Relaxed structures from a DFT study of Mg on Ga's site at the Ga core of the 90° Shockley partial in GaAs (F-43m)

They can include metastable forms and reference structures, such as a clean host or a free molecule. Learned potentials proposed many of the starting structures, and made any amorphous part.

The defect in the dipole's cell (As288Ga287Mg, charge +1), relaxed in r2SCAN:
576
Lattice="19.6274 -19.6999 0.0151 21.968 19.6999 -0.0305 0 0 16.0337" pbc="T T T"
As 20.433 -16.829 0.017
Ga 22.72 -15.994 0.02
As 15.681 -13.539 0.013
As 22.619 -13.538 0.011
Ga 18.001 -12.716 0.014
As 10.982 -10.253 0.025
As 17.97 -10.256 0.008
Ga 20.288 -9.439 0.005
As 20.328 -6.979 0
Ga 22.643 -6.152 -0.003
Ga 29.505 -6.197 0.014
Ga 8.58 -6.087 0.026
As 29.565 -3.74 0.008
As 8.457 -3.649 0.038
Ga 3.808 -2.872 0.024
Ga 1.115 0.413 0.03
Ga 14.437 0.631 -0.003
As 35.446 2.823 0.005
As 7.602 2.922 -0.007
Ga 23.473 3.711 -0.013
Ga 37.758 3.705 -0.009
As 30.602 6.106 0.031
As 16.689 6.173 -0.008
As 23.578 6.163 -0.007
Ga 18.996 6.98 -0.011
Ga 25.91 6.976 0
Ga 32.94 6.959 0.002
As 12.133 9.415 -0.016
As 19.015 9.427 -0.002
As 25.943 9.433 -0.001
Ga 14.429 10.208 0.021
Ga 21.316 10.259 -0.008
Ga 28.269 10.257 0.013
As 21.278 12.714 -0.01
As 28.245 12.715 0
Ga 16.689 13.462 -0.011
Ga 23.583 13.54 -0.01
As 23.47 15.996 -0.017
Ga 18.849 16.795 -0.018
As 3.461 -0.416 0.093
Ga 7.978 0.47 0.083
Ga 30.588 3.622 0.084
As 14.404 12.644 0.065
Ga 31.875 -3.015 0.213
As 32.432 -0.627 0.724
As 34.725 -0.619 1.743
Ga 11.032 0.695 1.729
As 12.306 -3.653 1.941
As 28.793 -0.473 1.944
Ga 24.331 0.431 1.925
As 16.983 -16.822 2.015
Ga 19.286 -15.989 2.02
As 19.169 -13.538 2.015
As 26.033 -13.487 1.998
Ga 14.473 -12.753 2.019
Ga 21.472 -12.716 2.013
As 14.468 -10.273 2.013
As 21.439 -10.261 2.006
As 28.299 -10.239 1.988
Ga 30.612 -9.503 1.998
Ga 9.817 -9.387 2.032
Ga 16.802 -9.447 2.015
Ga 23.737 -9.429 2.006
As 30.606 -7.078 2.003
As 16.847 -6.978 2.016
As 23.77 -6.978 2
As 9.832 -6.899 2.017
Ga 19.181 -6.163 2.006
Ga 26.073 -6.167 1.996
Ga 12.205 -6.099 1.988
As 4.999 -3.669 2.05
As 19.317 -3.7 2.007
As 26.17 -3.712 1.991
Ga 35.107 -3.038 2.007
Ga 14.669 -2.922 1.997
Ga 21.651 -2.862 1.992
Ga 28.473 -2.929 2.008
Ga 7.318 -2.81 2.048
As 15.087 -0.451 2.033
As 21.975 -0.413 1.974
Ga 17.447 0.412 1.989
Ga 39.276 0.427 1.975
As 4.234 2.872 2.01
As 17.691 2.863 1.988
As 24.635 2.875 1.98
As 10.886 3.077 1.958
Ga 34.157 3.572 2.009
Ga 20.013 3.697 1.987
Ga 27.01 3.673 1.993
Ga 6.473 3.779 1.983
Ga 13.201 3.789 2.017
As 20.118 6.15 1.995
As 27.087 6.14 1.998
As 34.101 6.071 1.997
As 13.253 6.214 1.99
Ga 29.437 6.944 2.042
Ga 8.683 7.036 1.951
Ga 15.561 6.974 2.005
Ga 22.431 6.986 1.996
As 15.573 9.41 2.02
As 22.467 9.442 1.999
As 29.463 9.429 2.016
Ga 17.866 10.233 2.004
Ga 24.785 10.27 2.001
As 17.829 12.68 2.004
As 24.759 12.73 1.999
Ga 20.115 13.518 1.996
Ga 27.079 13.569 2.004
As 20.002 15.971 1.985
Ga 22.282 16.811 1.985
As 21.962 19.268 1.991
Ga 32.891 -6.302 2.112
Ga 4.666 0.425 2.077
As 31.709 2.773 2.137
As 32.856 -3.873 2.237
As 7.06 -0.334 2.205
Ga 31.037 0.399 2.451
As 11.727 -0.416 3.782
Ga 11.182 -2.86 3.94
As 38.078 -0.434 3.917
Ga 27.648 0.409 3.897
Ga 35.696 0.413 3.881
As 20.437 -16.829 4.023
Ga 22.725 -15.995 4.03
As 15.677 -13.551 4.018
As 22.614 -13.545 4.018
Ga 17.999 -12.727 4.017
Ga 24.898 -12.71 4.018
As 10.982 -10.269 4.029
As 17.974 -10.268 4.013
As 24.861 -10.267 4.009
Ga 27.152 -9.465 3.998
Ga 13.314 -9.422 4.022
Ga 20.29 -9.446 4.01
As 20.333 -6.988 4.004
As 27.157 -7.035 4.001
As 13.341 -6.946 4.012
Ga 29.467 -6.331 4.007
Ga 22.643 -6.154 4.001
Ga 15.688 -6.134 4.02
Ga 8.673 -6.02 4.028
As 29.463 -3.917 3.995
As 36.237 -3.772 4.031
As 15.813 -3.659 4.039
As 22.767 -3.699 3.994
As 8.681 -3.511 4.03
Ga 3.769 -2.882 4.034
Ga 18.178 -2.868 4.012
Ga 25.079 -2.871 3.99
As 3.45 -0.423 4.026
As 18.479 -0.414 4.035
As 25.349 -0.419 3.963
Ga 1.131 0.417 4
Ga 14.015 0.446 4.046
Ga 20.847 0.423 3.991
As 28.148 2.83 4.02
As 14.284 2.886 3.985
As 21.141 2.871 3.989
As 35.416 2.854 3.997
As 7.546 3.006 4.014
Ga 16.591 3.695 4
Ga 23.481 3.705 3.984
Ga 37.755 3.693 3.981
Ga 9.792 3.882 4.019
As 16.675 6.142 4.007
As 23.59 6.164 3.994
As 9.821 6.291 3.965
Ga 32.941 6.941 4.011
Ga 12.129 7.019 4.001
Ga 18.979 6.964 4
Ga 25.924 6.988 3.998
As 12.128 9.444 4.002
As 19.008 9.412 4.003
As 25.967 9.455 4
Ga 14.437 10.195 4.034
Ga 21.307 10.25 4.003
Ga 28.3 10.297 4.011
As 21.27 12.703 4.001
As 28.303 12.78 4.003
Ga 16.689 13.479 4.016
Ga 23.572 13.529 3.999
As 23.444 15.982 3.997
Ga 18.851 16.814 3.982
Ga 30.571 3.612 4.132
As 30.595 6.096 4.074
As 14.422 12.622 4.075
Ga 31.672 -3.042 4.24
Ga 8.049 0.616 4.32
As 31.158 -0.638 4.767
Ga 10.263 0.613 5.424
As 28.855 -0.62 5.755
As 34.781 -0.483 5.929
Ga 39.254 0.414 5.933
As 10.923 2.939 5.932
As 16.959 -16.833 6.019
Ga 19.27 -16.004 6.025
As 19.16 -13.55 6.023
As 26.031 -13.496 6.035
Ga 14.513 -12.72 6.027
Ga 21.464 -12.727 6.023
As 14.493 -10.257 6.019
As 21.432 -10.271 6.016
As 28.298 -10.234 6.008
Ga 30.606 -9.48 6.025
Ga 9.82 -9.401 6.034
Ga 16.821 -9.438 6.016
Ga 23.729 -9.44 6.011
As 30.604 -7.052 6.033
As 16.865 -6.977 6.007
As 23.758 -6.991 6.007
As 9.827 -6.91 6.035
Ga 19.195 -6.16 6.006
Ga 26.059 -6.194 6.005
Ga 12.178 -6.079 6.019
As 26.133 -3.75 6.002
As 4.997 -3.703 6.024
As 19.334 -3.702 6
As 12.228 -3.585 6.039
Ga 28.431 -3.024 5.98
Ga 21.663 -2.864 5.999
Ga 35.08 -2.946 6.017
Ga 7.307 -2.825 6.025
Ga 14.638 -2.803 6.046
As 21.972 -0.414 5.988
Ga 17.311 0.417 6.049
Ga 24.297 0.443 5.979
As 4.218 2.874 6.027
As 17.693 2.86 6.003
As 24.614 2.885 5.997
Ga 13.209 3.736 5.995
Ga 20.013 3.69 5.995
Ga 26.974 3.701 5.995
Ga 34.236 3.687 6.04
Ga 6.472 3.764 6.043
As 20.119 6.147 6.002
As 34.155 6.147 6.014
As 13.25 6.176 5.991
As 27.075 6.16 6.01
Ga 8.683 7.036 5.988
Ga 15.551 6.964 6.016
Ga 22.433 6.978 5.999
Ga 29.421 6.972 6.049
As 15.572 9.403 6.035
As 22.468 9.434 6.004
As 29.456 9.448 6.024
Ga 17.868 10.221 6.009
Ga 24.784 10.256 6.005
As 17.839 12.665 6.009
As 24.751 12.714 6.002
Ga 20.117 13.527 6.003
Ga 27.069 13.542 6.002
As 20.002 15.984 5.994
Ga 22.283 16.821 5.999
As 21.98 19.281 5.973
Ga 32.899 -6.29 6.089
As 6.74 -0.411 6.118
Ga 4.46 0.411 6.071
As 32.868 -3.857 6.17
As 14.915 -0.343 6.167
As 31.908 2.822 6.152
Ga 32.554 0.442 6.459
As 10.172 -0.397 7.695
Ga 10.812 -2.791 7.932
As 25.507 -0.415 7.92
Ga 27.902 0.423 7.888
Ga 35.935 0.388 7.886
Ga 9.851 3.786 7.949
As 20.424 -16.832 8.034
Ga 22.71 -15.997 8.038
As 15.684 -13.548 8.032
As 22.615 -13.54 8.029
Ga 18.003 -12.722 8.03
Ga 24.892 -12.672 8.024
As 10.982 -10.257 8.043
As 17.976 -10.264 8.021
As 24.873 -10.229 8.017
Ga 13.318 -9.43 8.02
Ga 20.292 -9.442 8.02
Ga 27.17 -9.414 8.007
As 13.36 -6.956 7.999
As 20.335 -6.983 8.013
As 27.198 -6.972 8.013
Ga 15.708 -6.154 8.009
Ga 22.647 -6.151 8.011
Ga 29.505 -6.196 8.03
Ga 8.6 -6.124 8.043
As 36.226 -3.796 8.005
As 8.501 -3.666 8.049
As 15.842 -3.693 7.996
As 22.78 -3.691 8.003
As 29.565 -3.74 8.024
Ga 3.814 -2.871 8.043
Ga 18.199 -2.876 8.001
Ga 25.094 -2.857 8
As 18.536 -0.429 7.984
As 38.232 -0.44 7.973
Ga 1.106 0.411 8.049
Ga 20.857 0.424 7.979
As 35.445 2.821 8.023
As 7.616 2.88 8.014
As 21.142 2.872 8
As 28.184 2.86 7.977
As 14.356 2.998 8.003
Ga 23.474 3.712 8.001
Ga 37.76 3.699 8.009
Ga 16.638 3.756 8.005
As 30.601 6.106 8.048
As 9.828 6.218 7.969
As 16.709 6.187 8.015
As 23.581 6.165 8.009
Ga 12.125 6.992 7.993
Ga 19.005 6.994 8.008
Ga 25.913 6.979 8.016
Ga 32.941 6.955 8.019
As 12.129 9.418 8.001
As 19.023 9.438 8.015
As 25.948 9.438 8.015
Ga 14.427 10.208 8.039
Ga 21.322 10.266 8.009
Ga 28.275 10.26 8.03
As 21.282 12.719 8.007
As 28.248 12.724 8.017
Ga 16.688 13.463 8.006
Ga 23.586 13.542 8.008
As 23.474 15.996 8.001
Ga 18.846 16.796 8
As 3.448 -0.42 8.114
Ga 7.882 0.397 8.106
Ga 30.587 3.622 8.1
As 14.403 12.645 8.082
Ga 31.875 -3.015 8.23
Ga 13.866 0.617 8.263
As 32.432 -0.626 8.741
Ga 11.634 0.615 9.347
As 34.725 -0.619 9.76
As 12.248 -3.571 9.863
Ga 24.341 0.433 9.932
As 10.962 2.943 9.923
As 16.982 -16.824 10.035
Ga 19.285 -15.991 10.04
As 19.169 -13.54 10.034
As 26.035 -13.5 10.009
Ga 14.475 -12.76 10.034
Ga 21.471 -12.716 10.031
As 14.474 -10.282 10.024
As 21.439 -10.261 10.024
As 28.296 -10.237 10.001
Ga 16.807 -9.452 10.024
Ga 30.608 -9.499 10.013
Ga 23.736 -9.426 10.022
As 30.604 -7.075 10.021
As 16.856 -6.986 10.017
As 23.77 -6.975 10.017
As 9.833 -6.899 10.043
Ga 19.188 -6.166 10.015
Ga 26.072 -6.162 10.015
Ga 12.185 -6.061 9.968
As 19.334 -3.704 10.004
As 26.169 -3.707 10.009
Ga 35.106 -3.037 10.025
Ga 21.663 -2.86 10.001
Ga 28.474 -2.928 10.025
Ga 14.69 -2.828 9.976
As 28.789 -0.471 9.958
As 15.222 -0.412 10.019
As 21.992 -0.411 9.97
Ga 17.508 0.412 10.012
Ga 39.28 0.425 9.998
As 4.228 2.869 10.025
As 17.721 2.868 10.003
As 24.638 2.879 9.995
Ga 34.156 3.571 10.027
Ga 20.025 3.703 10.007
Ga 27.011 3.676 10.01
Ga 6.474 3.759 9.985
Ga 13.201 3.832 9.97
As 27.089 6.143 10.015
As 34.101 6.07 10.015
As 13.267 6.246 10.011
As 20.129 6.156 10.011
Ga 8.683 7.038 9.956
Ga 15.572 6.991 10.017
Ga 22.438 6.992 10.014
As 15.581 9.423 10.037
As 22.473 9.447 10.015
As 29.465 9.433 10.035
Ga 17.871 10.243 10.02
Ga 24.79 10.273 10.019
As 17.832 12.688 10.021
As 24.764 12.733 10.015
Ga 20.118 13.523 10.013
Ga 27.084 13.568 10.027
As 20.003 15.975 10.001
Ga 22.283 16.813 10.001
As 21.969 19.27 10.019
Ga 9.822 -9.391 10.052
Ga 32.89 -6.301 10.129
As 5.029 -3.671 10.055
Ga 7.355 -2.803 10.11
Ga 4.644 0.421 10.104
Ga 29.438 6.947 10.059
As 31.707 2.772 10.154
As 32.854 -3.871 10.255
As 7.027 -0.346 10.252
Ga 31.034 0.399 10.467
As 11.756 -0.355 11.681
Ga 11.236 -2.777 11.941
As 38.078 -0.434 11.937
Ga 27.647 0.41 11.915
Ga 35.695 0.413 11.899
As 14.294 2.876 11.947
Ga 9.824 3.852 11.918
As 9.829 6.272 11.95
As 20.439 -16.828 12.043
Ga 22.726 -15.995 12.046
As 15.677 -13.551 12.036
As 22.614 -13.545 12.036
Ga 17.999 -12.725 12.034
Ga 24.898 -12.711 12.024
As 10.983 -10.264 12.05
As 17.973 -10.267 12.029
As 24.86 -10.266 12.023
Ga 27.152 -9.464 12.012
Ga 13.312 -9.41 12.016
Ga 20.289 -9.445 12.026
As 20.332 -6.986 12.021
As 27.156 -7.033 12.018
As 13.341 -6.931 11.99
Ga 29.466 -6.33 12.025
Ga 22.642 -6.151 12.018
Ga 15.696 -6.145 12.015
As 29.461 -3.916 12.014
As 36.237 -3.77 12.048
As 15.838 -3.681 11.991
As 22.766 -3.695 12.01
Ga 3.778 -2.881 12.042
Ga 18.201 -2.876 12.004
Ga 25.078 -2.868 12.009
As 18.584 -0.429 12.022
As 25.346 -0.416 11.981
Ga 1.142 0.419 12.032
Ga 14.055 0.414 11.974
Ga 20.915 0.424 12.008
As 28.148 2.832 12.037
As 21.158 2.876 12.008
As 35.416 2.854 12.015
As 7.561 3.004 12.013
Ga 16.589 3.693 11.994
Ga 23.491 3.71 12.005
Ga 37.755 3.693 12
As 16.683 6.143 12.017
As 23.597 6.169 12.012
Ga 32.941 6.945 12.029
Ga 12.126 7.031 12.005
Ga 18.984 6.966 12.012
Ga 25.929 6.993 12.017
As 19.012 9.416 12.018
As 12.126 9.454 12.021
As 25.972 9.461 12.019
Ga 14.437 10.199 12.048
Ga 21.31 10.253 12.019
Ga 28.305 10.305 12.032
As 21.273 12.706 12.016
As 28.313 12.788 12.024
Ga 16.689 13.481 12.033
Ga 23.575 13.532 12.016
As 23.451 15.985 12.006
Ga 18.852 16.815 11.999
Ga 8.685 -6 12.059
As 8.716 -3.493 12.075
As 3.467 -0.421 12.07
Ga 30.571 3.614 12.149
As 30.596 6.098 12.091
As 14.422 12.625 12.092
Ga 31.67 -3.042 12.258
Ga 8.068 0.616 12.33
As 31.155 -0.638 12.785
Ga 10.326 0.705 13.346
As 28.851 -0.62 13.774
As 34.778 -0.482 13.945
As 10.917 3.013 13.902
Ga 13.201 3.751 13.913
As 16.961 -16.83 14.038
Ga 19.272 -16.001 14.044
As 19.16 -13.546 14.042
As 26.034 -13.485 14.043
Ga 14.51 -12.709 14.039
Ga 21.465 -12.724 14.04
As 21.43 -10.269 14.034
As 14.487 -10.244 14.025
As 28.302 -10.24 14.017
Ga 30.607 -9.478 14.043
Ga 16.817 -9.435 14.03
Ga 23.728 -9.439 14.026
As 16.86 -6.976 14.02
As 23.755 -6.99 14.025
Ga 19.19 -6.162 14.023
Ga 26.058 -6.195 14.023
Ga 12.205 -6.058 14.003
As 26.129 -3.75 14.021
As 4.985 -3.698 14.031
As 19.329 -3.704 14.015
As 12.31 -3.599 13.976
Ga 28.428 -3.024 13.998
Ga 14.679 -2.915 14.01
Ga 21.661 -2.864 14.018
Ga 35.08 -2.945 14.034
As 15.088 -0.447 14.005
As 21.989 -0.416 14.024
Ga 17.455 0.415 14.012
Ga 24.309 0.443 14.009
Ga 39.254 0.416 13.951
As 4.231 2.879 14.04
As 17.697 2.866 14.007
As 24.62 2.887 14.019
Ga 20.021 3.696 14.011
Ga 26.978 3.704 14.015
Ga 6.481 3.78 14.032
As 20.122 6.15 14.017
As 13.256 6.186 13.996
As 27.078 6.163 14.029
As 34.155 6.15 14.031
Ga 8.692 7.028 13.975
Ga 15.556 6.971 14.016
Ga 22.436 6.98 14.016
As 15.575 9.407 14.049
As 22.468 9.436 14.021
As 29.461 9.453 14.043
Ga 17.87 10.223 14.023
Ga 24.785 10.259 14.022
As 17.84 12.666 14.025
As 24.753 12.716 14.018
Ga 20.118 13.528 14.019
Ga 27.071 13.547 14.022
As 20.005 15.984 14.008
Ga 22.288 16.822 14.012
As 21.979 19.282 13.993
Ga 9.822 -9.38 14.054
As 30.604 -7.05 14.052
As 9.841 -6.889 14.061
Ga 32.899 -6.289 14.106
Ga 7.298 -2.843 14.07
Ga 4.514 0.42 14.106
Ga 34.235 3.689 14.057
Ga 29.424 6.978 14.067
As 32.868 -3.857 14.187
As 6.81 -0.407 14.162
As 31.908 2.823 14.168
Ga 32.552 0.443 14.476
As 10.342 -0.278 15.701
As 25.509 -0.417 15.949
Ga 27.903 0.422 15.91
Ga 35.932 0.389 15.901
Ga 9.828 3.825 15.923
Ga 24.895 -12.669 16.037
As 24.874 -10.228 16.032
Ga 13.318 -9.422 16.034
Ga 27.174 -9.424 16.021
As 13.356 -6.953 16.012
As 27.2 -6.979 16.029
Ga 15.705 -6.168 16.031
As 36.228 -3.798 16.021
As 15.845 -3.707 16.024
As 22.771 -3.691 16.026
Ga 18.198 -2.889 16.023
Ga 25.088 -2.858 16.021
Mg 10.883 -2.791 15.979
As 18.535 -0.438 16.02
As 38.227 -0.441 15.987
Ga 20.861 0.422 16.013
As 21.138 2.869 16.019
As 28.185 2.86 15.996
As 14.278 3.012 15.994
Ga 16.629 3.738 16.013
As 9.826 6.245 15.98
Ga 12.13 6.988 16.001
